Relaxed structures from a DFT study of an O vacancy holding one H in amorphous InGaZnO4 (cooled at 3 K/ps)

They can include metastable forms and reference structures, such as a clean host or a free molecule. Learned potentials proposed many of the starting structures, and made any amorphous part.

A periodic cell (Ga24HIn24O95Zn24, charge +1), relaxed in r2SCAN:
168
Lattice="12.8569 0 0 0 12.8569 0 0 0 12.8569" pbc="T T T"
O 3.893 12.736 0.102
In 8.124 2.991 0.227
Ga 9.665 7.415 0.178
O 9.786 9.21 0.23
Ga 2.556 1.226 0.251
Zn 2.441 11.185 0.381
O 1.179 12.715 0.371
Zn 10.234 0.017 0.547
O 6.516 4.516 0.713
O 6.676 9.307 0.696
Zn 12.852 6.894 0.837
O 3.824 7.261 0.84
Ga 4.733 4.136 0.922
Zn 4.51 9.07 0.927
In 5.627 0.681 1.041
O 10.985 6.393 0.96
O 8.053 6.891 1.045
O 0.142 8.818 1.098
O 4.165 2.311 1.205
Zn 0.277 3.65 1.164
Zn 7.529 11.012 1.309
O 1.099 5.403 1.417
In 11.133 10.181 1.495
O 7.216 1.825 1.722
O 1.497 2.119 1.68
O 9.379 4.011 1.709
O 9.279 11.651 1.763
O 11.26 0.78 2.047
Ga 6.866 8.129 2.188
O 2.825 10.46 2.19
O 6.017 11.843 2.174
In 0.355 0.238 2.297
Zn 10.447 2.463 2.355
In 7.776 5.218 2.411
O 3.969 4.747 2.469
Ga 10.849 5.321 2.496
O 11.864 3.761 2.793
O 5.091 8.837 2.786
In 1.264 9.246 2.826
O 12.836 11.051 2.806
In 2.909 2.982 2.952
In 4.171 6.829 2.977
O 6.308 6.553 3.108
Ga 1.22 5.843 3.155
O 8.089 8.922 3.296
In 4.572 10.932 3.286
O 2.181 7.388 3.371
O 10.861 9.383 3.404
Zn 9.552 12.637 3.423
Ga 7.418 2.232 3.491
O 9.476 6.034 3.577
O 12.298 6.199 3.642
O 9.194 1.761 3.796
Zn 9.751 7.954 3.816
O 7.104 3.968 3.984
O 1.652 4.32 4.154
O 3.932 12.806 4.21
O 0.911 0.8 4.308
O 6.462 1.022 4.417
Ga 7.697 9.916 4.744
O 3.79 2.753 4.805
Zn 12.65 3.951 4.767
In 11.871 10.57 4.759
O 8.498 11.592 4.834
O 11.002 12.518 4.791
Zn 6.148 5.432 4.862
O 0.441 8.832 4.9
O 5.937 10.645 4.943
O 4.292 5.974 5.103
Ga 4.807 1.33 5.175
Ga 12.312 0.75 5.443
In 2.296 12.398 5.37
Zn 9.665 2.541 5.454
Zn 3.118 4.424 5.504
O 3.142 10.319 5.499
Zn 9.356 5.876 5.587
In 12.418 7.045 5.558
O 11.73 2.518 5.683
O 10.425 7.515 5.771
In 6.805 12.355 5.913
O 0.671 11.265 5.955
O 7.423 6.195 6.21
Ga 1.578 9.543 6.218
O 5.212 8.272 6.265
O 8.03 9.022 6.299
Ga 4.761 10.01 6.321
O 9.409 4.151 6.402
O 0.032 5.224 6.371
Zn 9.783 12.104 6.446
O 5.622 0.989 6.822
H 5.809 4.052 6.795
Ga 3.996 6.822 6.78
O 10.989 10.574 6.785
O 2.443 7.87 6.915
O 9.594 1.244 7.002
Zn 9.868 8.976 7.049
O 2.839 0.419 7.141
Ga 6.793 7.748 7.108
O 12.341 0.36 7.303
O 3.113 4.993 7.361
In 7.683 4.499 7.523
O 5.369 11.12 7.609
O 8.103 11.894 7.551
In 11.319 2.245 7.831
O 0.579 9.529 7.845
Zn 4.74 3.756 7.998
Ga 12.416 11.195 8.025
Zn 1.296 0.946 8.097
In 1.135 4.898 8.125
O 5.332 6.595 8.11
In 8.038 0.991 8.398
In 4.502 0.324 8.494
O 0.449 2.737 8.492
Ga 1.716 8.239 8.616
O 7.315 2.867 8.704
O 10.192 8.298 8.818
O 7.312 8.414 8.777
O 3.899 2.332 8.964
O 8.609 5.651 8.976
O 0.675 6.823 8.963
In 7.016 10.656 8.953
O 1.04 12.136 9.185
O 2.902 9.421 9.328
Ga 8.728 7.397 9.444
Zn 11.737 7.416 9.527
O 6.411 12.843 9.515
O 10.427 2.902 9.593
O 11.498 11.188 9.657
O 5.234 4.494 9.932
Ga 5.162 6.349 9.918
Ga 2.325 11.051 9.905
O 1.602 4.497 10.179
Zn 9.844 4.7 10.222
O 11.543 5.596 10.228
O 3.78 12.115 10.2
O 8.894 0.518 10.29
Zn 6.85 3.48 10.457
O 3.562 7.028 10.606
O 5.708 10.042 10.563
O 8.4 10.326 10.577
In 0.43 2.665 10.678
In 3.481 3.46 10.653
Zn 4.146 8.873 10.73
O 12.018 1.082 10.903
Ga 10.251 1.601 10.888
In 10.38 9.966 10.969
Ga 7.236 0.425 11.119
O 11.807 8.479 11.146
Ga 0.243 5.464 11.166
O 6.198 7.077 11.239
In 12.733 12.048 11.206
O 8.848 7.384 11.322
O 2.244 1.999 11.488
O 8.339 4.351 11.468
O 1.378 10.582 11.491
In 7.234 8.921 11.591
Ga 4.875 11.503 11.604
O 6.622 2.029 11.793
O 1.177 6.856 12.004
Zn 0.576 8.89 11.973
O 12.655 3.943 12.191
Zn 7.312 5.875 12.22
Ga 3.015 6.417 12.316
O 3.865 10.073 12.33
O 3.655 4.663 12.366
O 6.515 12.145 12.366
O 11.251 11.411 12.548
O 9.715 1.698 12.63

A periodic cell (Ga24HIn24O95Zn24, charge +1), relaxed in HSE06:
168
Lattice="12.8569 0 0 0 12.8569 0 0 0 12.8569" pbc="T T T"
O 3.898 12.759 0.092
In 8.118 2.99 0.226
Ga 9.659 7.412 0.18
O 9.823 9.199 0.241
Ga 2.558 1.243 0.266
Zn 2.457 11.208 0.404
O 1.198 12.737 0.416
Zn 10.244 0.025 0.571
O 6.514 4.517 0.708
O 6.694 9.301 0.685
Zn 12.844 6.89 0.841
O 3.829 7.261 0.832
Ga 4.734 4.138 0.913
Zn 4.523 9.064 0.912
In 5.622 0.685 1.038
O 10.976 6.381 0.95
O 8.051 6.892 1.041
O 0.147 8.809 1.108
O 4.171 2.319 1.211
Zn 0.278 3.646 1.179
Zn 7.522 11.021 1.31
O 1.089 5.4 1.419
In 11.14 10.184 1.504
O 7.2 1.832 1.718
O 1.512 2.137 1.698
O 9.362 4.008 1.707
O 9.276 11.657 1.773
O 11.281 0.803 2.045
Ga 6.867 8.134 2.186
O 2.823 10.463 2.213
O 5.996 11.845 2.16
In 0.356 0.239 2.312
Zn 10.442 2.472 2.374
In 7.769 5.221 2.399
O 3.967 4.76 2.452
Ga 10.844 5.328 2.495
O 11.85 3.776 2.814
O 5.094 8.843 2.773
In 1.264 9.248 2.823
O 12.824 11.045 2.781
In 2.92 3.007 2.944
In 4.17 6.838 2.96
O 6.302 6.558 3.089
Ga 1.218 5.846 3.15
O 2.185 7.388 3.344
O 8.076 8.927 3.303
In 4.574 10.93 3.286
O 10.852 9.396 3.405
Zn 9.536 12.634 3.439
Ga 7.422 2.242 3.484
O 9.468 6.041 3.559
O 12.301 6.225 3.616
O 9.192 1.765 3.804
Zn 9.743 7.963 3.817
O 7.086 3.975 3.954
O 1.652 4.328 4.147
O 3.945 12.806 4.205
O 0.91 0.796 4.31
O 6.488 1.037 4.436
In 11.875 10.564 4.744
O 3.79 2.75 4.79
Zn 12.663 3.92 4.782
Ga 7.689 9.918 4.751
O 11.001 12.504 4.792
Zn 6.151 5.448 4.853
O 0.444 8.815 4.895
O 5.935 10.652 4.942
O 8.48 11.595 4.852
Ga 4.821 1.336 5.147
O 4.29 5.989 5.099
In 2.319 12.415 5.364
Ga 12.326 0.706 5.453
Zn 9.69 2.509 5.48
Zn 3.127 4.434 5.489
In 12.413 7.032 5.532
O 3.159 10.336 5.505
Zn 9.338 5.873 5.566
O 11.755 2.479 5.718
O 10.434 7.498 5.753
O 0.69 11.272 5.843
In 6.79 12.35 5.93
O 7.415 6.192 6.218
Ga 1.58 9.571 6.185
O 5.221 8.277 6.269
O 8.039 9.01 6.287
Ga 4.768 10.01 6.322
O 9.378 4.144 6.365
O 0.039 5.226 6.36
Zn 9.774 12.08 6.445
O 5.588 0.966 6.803
H 5.827 4.053 6.808
Ga 3.994 6.838 6.773
O 10.999 10.565 6.781
O 2.462 7.911 6.911
O 9.62 1.223 7.031
Zn 9.88 8.953 7.04
Ga 6.796 7.749 7.105
O 2.827 0.373 7.165
O 12.353 0.303 7.312
O 3.093 4.995 7.349
In 7.694 4.491 7.517
O 5.391 11.105 7.611
O 8.091 11.902 7.558
O 0.602 9.597 7.817
In 11.346 2.187 7.855
Zn 4.717 3.778 8.006
Zn 1.3 0.917 8.125
In 1.127 4.915 8.12
O 5.308 6.604 8.111
Ga 12.379 11.193 8.057
In 8.059 0.983 8.413
In 4.503 0.332 8.495
O 0.448 2.708 8.513
Ga 1.694 8.271 8.584
O 7.342 2.857 8.692
O 10.188 8.25 8.794
O 7.317 8.414 8.766
O 0.661 6.847 8.9
O 3.902 2.331 8.974
O 8.598 5.641 8.978
In 7.016 10.655 8.96
O 1.018 12.142 9.243
Ga 8.722 7.389 9.443
O 2.849 9.424 9.375
Zn 11.734 7.405 9.544
O 6.412 12.851 9.509
O 10.444 2.877 9.592
O 11.467 11.191 9.677
O 5.225 4.494 9.934
Ga 5.159 6.346 9.915
Ga 2.313 11.065 9.942
O 1.587 4.494 10.16
Zn 9.85 4.684 10.206
O 3.789 12.107 10.189
O 8.89 0.52 10.3
O 11.551 5.591 10.25
Zn 6.855 3.48 10.439
In 3.469 3.466 10.646
O 3.581 7.032 10.626
O 5.712 10.042 10.564
O 8.402 10.299 10.572
In 0.435 2.647 10.686
Zn 4.135 8.886 10.727
O 12.016 1.078 10.933
Ga 10.249 1.597 10.901
In 10.371 9.967 11.001
Ga 7.226 0.44 11.114
O 11.825 8.519 11.119
Ga 0.244 5.438 11.185
O 6.224 7.068 11.212
In 12.711 12.04 11.212
O 8.858 7.401 11.321
O 2.247 2.018 11.503
O 8.341 4.342 11.468
O 1.369 10.609 11.53
In 7.226 8.91 11.58
Ga 4.877 11.509 11.601
O 6.628 2.04 11.786
O 1.174 6.838 12.002
Zn 0.574 8.899 11.991
O 12.669 3.918 12.193
Zn 7.32 5.869 12.217
Ga 3.014 6.414 12.315
O 3.872 10.09 12.334
O 3.656 4.661 12.357
O 6.507 12.162 12.357
O 9.695 1.691 12.631
O 11.247 11.412 12.56

A periodic cell (Ga24HIn24O95Zn24, net moment 1 μB), relaxed in r2SCAN:
168
Lattice="12.8569 0 0 0 12.8569 0 0 0 12.8569" pbc="T T T"
In 7.944 2.884 0.117
Ga 2.49 1.195 0.231
Ga 9.616 7.354 0.217
O 9.896 9.122 0.243
Zn 2.364 11.093 0.375
O 1.148 12.69 0.469
Zn 10.15 12.807 0.57
O 6.454 4.452 0.656
O 6.709 9.196 0.685
Zn 12.783 7.037 0.756
In 5.441 0.436 1.045
Ga 4.697 3.983 0.977
O 10.98 6.348 0.975
O 8.012 6.757 1.037
O 4.136 2.151 1.118
Zn 0.402 3.71 1.113
O 3.727 7.094 1.144
Zn 4.317 8.95 1.1
O 1.211 5.53 1.336
O 0.13 8.823 1.286
Zn 7.511 10.879 1.343
O 9.239 3.798 1.542
In 11.214 10.112 1.549
O 7.081 1.593 1.579
O 1.48 2.16 1.641
O 9.233 11.572 1.807
O 11.222 0.808 2.015
O 2.851 10.172 2.114
Ga 6.855 7.993 2.172
O 5.944 11.659 2.202
Zn 10.487 2.533 2.277
In 0.351 0.306 2.37
In 7.86 5.059 2.389
O 4.102 4.432 2.651
Ga 11.093 5.534 2.654
O 11.895 3.856 2.756
O 5.167 8.596 2.841
O 12.833 11.097 2.816
In 3.044 2.526 3.037
In 1.264 9.149 2.986
Ga 1.302 5.777 3.145
In 4.222 6.64 3.135
O 6.438 6.306 3.231
O 8.125 8.84 3.187
O 3.414 0.206 3.279
Ga 7.413 2.042 3.282
In 4.376 10.976 3.327
Zn 9.615 12.642 3.379
O 10.825 9.4 3.509
O 9.565 5.958 3.617
O 12.464 6.406 3.634
O 2.222 7.287 3.64
O 9.177 1.76 3.718
O 1.699 4.168 4.013
Zn 9.738 7.95 4.011
O 0.842 1.218 4.291
O 6.334 1.071 4.408
Ga 7.714 10.02 4.486
Zn 12.787 3.644 4.715
In 11.913 10.623 4.745
O 8.359 11.726 4.735
O 10.968 12.535 4.826
O 5.901 10.448 4.874
Zn 6.274 5.514 5.046
O 3.67 2.447 5.098
O 4.329 5.829 5.138
In 2.557 0.13 5.151
O 0.578 9.064 5.16
O 3.304 10.791 5.242
Zn 9.664 2.423 5.414
Zn 3.024 4.321 5.438
Ga 12.417 0.598 5.527
Ga 5.434 2.203 5.546
H 6.247 3.607 5.477
O 0.759 11.756 5.545
O 11.695 2.389 5.701
Zn 9.748 5.759 5.66
In 12.773 7.088 5.713
O 10.71 7.436 5.829
O 8.382 9.076 5.945
In 6.554 12.205 5.883
O 7.782 6.258 6.066
O 0.077 5.067 6.203
Ga 4.584 9.743 6.319
Ga 1.674 10.244 6.285
O 9.493 4.041 6.437
O 5.421 8.028 6.38
Zn 9.644 12.094 6.381
Ga 7.22 7.903 6.76
O 11.048 10.658 6.814
Ga 4.436 6.394 6.948
O 2.908 8.939 6.906
O 5.779 1.029 6.961
O 9.477 1.218 6.999
Zn 10.083 8.963 6.986
O 2.751 0.317 7.183
O 3.023 4.838 7.288
O 12.267 0.363 7.437
O 5.751 5.13 7.391
O 5.335 11.009 7.453
O 7.983 11.835 7.469
In 7.814 4.639 7.571
In 11.194 2.287 7.785
O 0.741 7.121 8.031
O 0.975 10.562 8.04
In 1.035 4.848 8.053
Zn 1.274 0.965 8.198
In 7.772 0.996 8.242
Zn 4.669 3.745 8.169
Ga 12.176 11.438 8.175
Ga 2.344 8.022 8.4
In 4.397 0.239 8.505
O 0.343 2.753 8.496
O 7.421 8.377 8.525
O 7.165 2.956 8.558
O 3.952 7.04 8.621
O 10.281 8.349 8.772
O 8.883 5.742 8.913
In 6.946 10.598 8.917
O 3.892 2.261 9.047
Zn 11.918 7.465 9.287
Ga 8.8 7.483 9.438
O 6.278 12.725 9.499
O 10.479 2.882 9.652
Ga 1.966 11.037 9.73
O 1.042 12.687 9.73
O 11.451 11.319 9.832
O 11.773 5.58 9.873
O 2.299 9.101 9.853
O 3.678 11.751 9.968
O 8.737 0.532 10.073
O 5.062 4.527 10.082
O 1.593 4.571 10.097
Zn 9.954 4.72 10.181
Ga 4.822 6.345 10.173
Zn 6.778 3.511 10.356
O 5.618 9.894 10.485
O 8.404 10.139 10.502
In 0.253 2.605 10.643
In 3.357 3.425 10.732
Ga 10.084 1.504 10.843
Zn 3.946 8.867 10.889
O 6.342 6.974 10.963
O 11.909 8.433 10.969
In 10.428 9.913 11.043
Ga 7.158 0.405 11.073
Ga 0.233 5.428 11.133
O 11.819 1.168 11.301
O 3.558 7.029 11.263
O 8.89 7.338 11.324
O 8.346 4.29 11.357
Zn 0.851 8.788 11.374
O 2.067 2.038 11.524
O 1.303 10.645 11.547
Ga 4.763 11.419 11.489
In 12.736 12.185 11.468
O 6.492 2.038 11.607
In 7.146 8.857 11.567
O 1.064 6.841 11.982
Zn 7.316 5.795 12.13
O 12.604 3.984 12.166
O 6.412 12.084 12.28
O 3.908 10.025 12.448
O 9.313 1.388 12.502
O 3.475 4.51 12.545
O 11.206 11.357 12.63
O 3.779 12.669 12.749
Ga 2.75 6.221 12.757

A periodic cell (Ga24HIn24O95Zn24, net moment 1 μB), relaxed in HSE06:
168
Lattice="12.8569 0 0 0 12.8569 0 0 0 12.8569" pbc="T T T"
In 7.949 2.882 0.114
Ga 2.491 1.195 0.242
Ga 9.624 7.354 0.208
O 9.952 9.11 0.243
Zn 2.371 11.102 0.374
O 1.148 12.696 0.474
Zn 10.158 12.814 0.584
O 6.452 4.446 0.658
O 6.761 9.199 0.676
Zn 12.795 7.035 0.759
In 5.453 0.453 1.013
Ga 4.697 3.984 0.981
O 10.987 6.346 0.967
O 8.025 6.759 1.031
O 4.141 2.153 1.136
Zn 0.406 3.702 1.125
O 3.689 7.109 1.142
Zn 4.303 8.963 1.121
O 1.2 5.521 1.341
O 0.146 8.813 1.32
Zn 7.497 10.895 1.348
O 9.226 3.787 1.545
In 11.254 10.109 1.541
O 7.077 1.6 1.575
O 1.494 2.15 1.661
O 9.219 11.591 1.804
O 11.239 0.816 2.014
O 2.865 10.186 2.138
Ga 6.874 7.989 2.159
O 5.905 11.671 2.17
Zn 10.478 2.529 2.297
In 0.348 0.303 2.371
In 7.864 5.057 2.369
O 4.081 4.445 2.639
Ga 11.099 5.531 2.642
O 11.885 3.855 2.764
O 5.191 8.556 2.815
O 12.853 11.098 2.817
In 3.051 2.533 3.042
In 1.291 9.142 2.993
Ga 1.308 5.772 3.143
In 4.229 6.64 3.113
O 6.448 6.28 3.212
O 8.114 8.831 3.214
O 3.405 0.213 3.329
Ga 7.415 2.028 3.282
In 4.356 11.053 3.34
Zn 9.596 12.627 3.394
O 10.829 9.431 3.492
O 9.569 5.972 3.582
O 12.468 6.389 3.637
O 2.23 7.281 3.625
O 9.173 1.75 3.73
O 1.692 4.169 4.021
Zn 9.757 7.964 3.967
O 0.825 1.187 4.3
O 6.347 1.055 4.412
Ga 7.688 10.011 4.503
Zn 12.775 3.664 4.734
In 11.927 10.624 4.734
O 8.343 11.712 4.754
O 10.966 12.518 4.829
O 5.878 10.468 4.857
Zn 6.275 5.544 5.034
O 3.692 2.469 5.078
O 4.33 5.854 5.13
In 2.525 0.12 5.173
O 0.577 9.049 5.155
O 3.293 10.792 5.254
Zn 9.664 2.414 5.436
Zn 3.05 4.334 5.418
Ga 12.397 0.594 5.529
Ga 5.444 2.186 5.536
H 6.267 3.583 5.496
Zn 9.693 5.782 5.618
O 0.751 11.737 5.559
O 11.699 2.389 5.734
In 12.748 7.082 5.696
O 10.699 7.443 5.792
In 6.553 12.192 5.907
O 8.345 9.107 5.983
O 7.758 6.287 6.08
O 0.078 5.086 6.219
Ga 4.574 9.748 6.317
Ga 1.668 10.228 6.29
O 9.418 4.063 6.37
O 5.412 8.038 6.39
Zn 9.637 12.076 6.384
Ga 7.202 7.919 6.787
O 11.053 10.646 6.807
Ga 4.444 6.401 6.942
O 2.904 8.939 6.913
O 5.774 1.017 6.955
O 9.494 1.208 7.017
Zn 10.074 8.955 6.969
O 2.765 0.351 7.184
O 3.016 4.834 7.278
O 12.277 0.343 7.439
O 5.744 5.126 7.376
O 5.36 10.987 7.447
O 7.98 11.845 7.487
In 7.796 4.635 7.557
In 11.218 2.233 7.814
O 0.753 7.109 8.048
O 0.985 10.575 8.046
In 1.045 4.849 8.051
Zn 1.276 0.95 8.21
In 7.785 0.999 8.247
Zn 4.628 3.77 8.169
Ga 12.173 11.413 8.169
Ga 2.348 8.015 8.403
In 4.4 0.268 8.514
O 0.344 2.746 8.518
O 7.411 8.38 8.548
O 7.184 2.95 8.555
O 3.953 7.031 8.616
O 10.271 8.296 8.735
O 8.836 5.726 8.924
In 6.949 10.601 8.923
O 3.899 2.269 9.072
Zn 11.905 7.444 9.287
Ga 8.794 7.471 9.436
O 6.277 12.735 9.485
O 10.449 2.866 9.629
Ga 1.976 11.044 9.736
O 2.308 9.107 9.846
O 11.463 11.304 9.83
O 1.064 12.694 9.756
O 11.76 5.572 9.899
O 3.691 11.755 9.958
O 8.729 0.536 10.084
O 5.056 4.536 10.081
O 1.595 4.567 10.087
Zn 9.938 4.705 10.164
Ga 4.825 6.351 10.174
Zn 6.775 3.506 10.346
O 5.631 9.904 10.491
O 8.418 10.13 10.502
In 0.28 2.582 10.655
In 3.357 3.439 10.736
Ga 10.082 1.507 10.842
O 11.909 8.455 10.941
Zn 3.951 8.878 10.891
O 6.329 6.986 10.983
Ga 7.144 0.415 11.056
Ga 0.234 5.406 11.133
In 10.433 9.921 11.056
O 11.823 1.152 11.248
O 3.557 7.037 11.252
O 8.888 7.348 11.322
Zn 0.854 8.783 11.339
O 8.333 4.285 11.364
O 2.086 2.055 11.543
O 1.306 10.644 11.546
Ga 4.761 11.422 11.487
In 12.736 12.176 11.462
O 6.498 2.04 11.611
In 7.151 8.86 11.559
O 1.059 6.824 11.976
Zn 7.316 5.797 12.131
O 12.629 3.956 12.161
O 6.398 12.101 12.26
O 9.341 1.412 12.506
O 3.491 4.521 12.539
O 3.917 10.032 12.451
O 11.217 11.36 12.635
Ga 2.754 6.226 12.743
O 3.779 12.681 12.753

A periodic cell (Ga24HIn24O95Zn24, charge -1), relaxed in r2SCAN:
168
Lattice="12.8569 0 0 0 12.8569 0 0 0 12.8569" pbc="T T T"
Ga 2.499 1.269 0.241
Ga 9.675 7.34 0.193
O 9.837 9.129 0.196
O 3.828 12.698 0.157
In 7.897 2.823 0.263
O 1.12 12.78 0.407
Zn 2.402 11.213 0.469
Zn 10.168 0.006 0.567
O 6.435 4.467 0.677
O 6.673 9.25 0.681
Zn 0.023 6.886 0.815
O 3.88 7.126 0.833
Ga 4.661 4.064 0.922
O 11.003 6.347 1.013
O 8.061 6.83 1.005
Zn 4.329 9.001 0.989
O 0.095 8.777 1.072
O 4.021 2.278 1.23
Zn 0.203 3.689 1.157
Zn 7.456 11.051 1.221
O 1.041 5.409 1.478
In 11.067 10.165 1.508
O 1.399 2.21 1.622
In 5.189 0.493 1.673
O 9.15 3.785 1.659
O 6.933 1.655 1.782
O 9.246 11.605 1.778
O 11.186 0.873 2.03
O 2.789 10.167 2.079
Ga 6.836 8.132 2.187
In 0.293 0.317 2.313
Zn 10.387 2.553 2.45
In 7.836 5.197 2.383
O 6.019 11.61 2.373
O 3.92 4.652 2.495
Ga 11.067 5.585 2.725
O 12.736 11.074 2.686
O 5.058 8.74 2.799
In 1.158 9.161 2.834
O 11.8 3.883 2.878
In 2.826 2.887 3.02
In 4.209 6.72 3.004
O 6.365 6.529 3.091
Ga 1.266 5.824 3.222
O 8.07 8.922 3.283
O 3.641 12.8 3.291
O 2.236 7.361 3.428
O 10.867 9.294 3.421
In 4.404 10.752 3.377
Zn 9.536 12.666 3.393
Ga 7.326 2.224 3.47
O 9.531 6.008 3.676
O 12.431 6.471 3.709
O 9.085 1.737 3.828
O 6.986 3.97 3.854
Zn 9.65 7.991 4.051
O 0.888 1.219 4.183
O 1.654 4.293 4.196
O 6.176 1.301 4.57
Ga 7.618 9.936 4.715
In 11.822 10.608 4.677
Zn 12.687 3.743 4.81
O 8.41 11.64 4.767
O 10.965 12.523 4.786
Zn 6.255 5.44 4.874
O 3.54 2.429 4.983
O 0.545 9.037 4.985
O 5.88 10.595 5.043
In 2.647 0.297 5.055
O 4.359 5.838 5.095
O 3.295 10.547 5.305
O 0.774 11.787 5.316
Ga 12.443 0.587 5.448
O 11.713 2.321 5.65
Zn 9.469 2.462 5.572
Zn 3.131 4.317 5.61
Zn 9.716 5.78 5.708
In 6.659 12.413 5.709
In 12.637 7.141 5.771
Ga 5.31 2.386 5.866
O 10.602 7.509 5.855
Ga 1.611 10.279 5.952
H 7.802 3.001 6.06
O 5.423 8.142 6.06
O 8.206 8.873 6.097
O 7.63 6.028 6.196
O 12.817 5.125 6.281
Ga 4.617 9.76 6.411
Zn 9.688 12.098 6.43
O 10 4.117 6.642
Ga 4.079 6.783 6.748
O 11.037 10.626 6.784
Ga 6.942 7.635 6.984
O 3.044 8.379 6.988
Zn 9.924 9.001 7.046
O 2.791 0.218 7.109
O 5.799 0.878 7.061
O 9.551 1.166 7.123
O 2.879 5.311 7.252
O 12.375 0.29 7.361
In 8.045 4.324 7.449
O 7.938 11.782 7.431
O 0.887 10.158 7.646
In 11.256 2.388 7.732
O 5.125 10.86 7.768
O 5.452 6.494 8.012
O 0.465 7.253 8.021
Zn 1.329 0.924 8.127
Zn 5.13 3.349 8.084
In 0.986 4.979 8.077
Ga 12.307 11.382 8.129
In 7.786 0.893 8.309
Ga 1.73 8.573 8.254
In 4.433 0.07 8.512
O 0.414 2.722 8.467
O 7.385 8.369 8.636
O 7.158 2.888 8.653
O 10.2 8.333 8.821
O 8.731 5.615 8.949
In 6.947 10.573 8.941
O 3.898 2.134 8.995
Ga 8.749 7.374 9.428
Zn 11.823 7.471 9.366
O 1.03 12.344 9.476
O 10.487 2.928 9.629
O 6.337 12.665 9.593
O 2.44 9.295 9.741
Ga 5.227 6.262 9.811
O 11.513 11.18 9.753
O 5.213 4.402 9.869
O 11.792 5.589 9.935
O 1.593 4.568 10.077
Ga 2.199 11.079 10.11
O 8.769 0.532 10.159
Zn 9.952 4.731 10.231
O 3.76 11.986 10.287
Zn 6.921 3.514 10.456
O 8.401 10.192 10.54
In 0.302 2.664 10.621
In 3.437 3.4 10.567
O 3.678 6.956 10.579
O 5.688 9.911 10.578
Zn 4.077 8.846 10.709
Ga 10.102 1.58 10.842
O 11.908 8.423 11.034
In 10.392 9.874 10.979
O 11.878 1.143 11.094
O 6.363 6.937 11.081
Ga 7.182 0.375 11.169
Ga 0.293 5.457 11.17
O 8.965 7.317 11.295
In 12.683 12.147 11.374
O 2.128 2.037 11.47
O 8.421 4.277 11.482
In 7.228 8.827 11.6
O 6.554 2.03 11.658
O 1.285 10.657 11.705
Ga 4.898 11.435 11.689
Zn 0.628 8.878 11.937
O 1.245 6.831 11.977
O 12.597 3.995 12.155
Zn 7.344 5.761 12.215
O 3.608 4.569 12.326
Ga 3.094 6.354 12.258
O 3.841 10.021 12.345
O 6.53 12.047 12.424
O 9.427 1.51 12.544
O 11.159 11.384 12.563
